Relaxed structures: Al0.1875Ga0.8125As/In0.1875Ga0.8125As0.375P0.625 on GaAs(001)

Each layer is strained to the substrate's lattice, and an alloy is one quasirandom cell.

A superlattice of the two layers (Al4As33Ga40In4P15), relaxed in r2SCAN:
96
Lattice="7.9917 0 0 0 7.9917 0 0 0 33.6088" pbc="T T T"
Ga 0.004 4.001 0.698
Ga 3.991 4 0.677
Ga 4 7.99 0.661
Al 7.987 7.989 0.714
As 5.981 0 2.102
As 2.004 4.001 2.105
As 5.986 3.999 2.097
As 2.01 7.99 2.095
Ga 2.005 1.996 3.509
Ga 5.986 1.999 3.511
Ga 2.005 5.998 3.515
Ga 5.986 5.995 3.513
As 0 1.998 4.924
As 3.995 2 4.935
As 3.996 5.994 4.938
As 7.991 5.997 4.926
Al 7.991 0.002 6.339
Al 0 3.997 6.335
Ga 3.995 3.996 6.35
Ga 3.996 0.001 6.353
As 1.994 0.001 7.76
As 5.997 0.001 7.762
As 1.996 3.997 7.755
As 5.995 3.997 7.756
Ga 2.003 2.003 9.174
Ga 5.988 2.002 9.177
Ga 2.003 5.99 9.174
Ga 5.988 5.991 9.177
As 0.001 2.005 10.585
As 3.994 1.998 10.601
As 0.001 5.988 10.586
As 3.994 5.995 10.601
Al 0.004 0.001 11.981
Ga 3.992 0.001 12.024
Ga 0 3.996 12.012
Ga 3.996 3.996 12.017
As 1.973 0.002 13.422
As 6.019 0.001 13.406
As 1.997 3.995 13.435
As 5.994 3.995 13.436
Ga 6.009 1.984 14.839
Ga 1.981 5.998 14.845
Ga 6.009 6.008 14.836
Ga 1.981 1.994 14.852
As 4 1.919 16.218
As 3.998 6.073 16.21
As 7.985 2.018 16.298
As 7.987 5.974 16.29
Ga 0.001 7.988 17.676
Ga 3.996 7.987 17.704
In 4.031 4 17.751
Ga 7.956 4 17.767
As 1.981 7.987 19.115
As 6.013 7.981 19.099
As 1.914 3.997 19.241
P 6.084 4.004 19.209
Ga 6.028 2.013 20.496
Ga 6.031 5.977 20.536
Ga 1.971 1.959 20.584
Ga 1.973 6.029 20.594
P 4.036 1.917 21.803
P 4.02 6.071 21.841
P 7.956 1.991 21.889
P 7.977 5.99 21.926
Ga 4.079 0.015 23.214
Ga 7.929 0.011 23.2
Ga 7.967 3.972 23.249
In 4.018 3.976 23.279
As 1.982 0.085 24.524
P 6.033 0.001 24.614
P 1.88 3.896 24.632
P 6.109 3.998 24.719
Ga 1.9 2.005 26.024
Ga 6.072 1.97 25.988
In 1.918 5.977 26.041
Ga 6.082 6.026 25.997
As 3.999 1.927 27.31
P 7.966 1.99 27.444
As 4.107 6.072 27.404
P 7.878 5.997 27.534
Ga 4.013 0.029 28.831
Ga 7.961 0.018 28.806
Ga 7.914 3.978 28.831
In 4.063 3.971 28.889
As 1.985 0.005 30.216
As 5.996 0.027 30.262
As 1.889 3.995 30.286
P 6.102 3.978 30.35
Ga 6.019 5.971 31.641
Ga 1.972 1.989 31.668
Ga 6.022 2.027 31.682
Ga 1.972 6.008 31.661
P 3.999 5.986 32.946
P 0.004 1.988 33.02
P 3.994 2.009 32.961
P 7.987 6.007 33.002
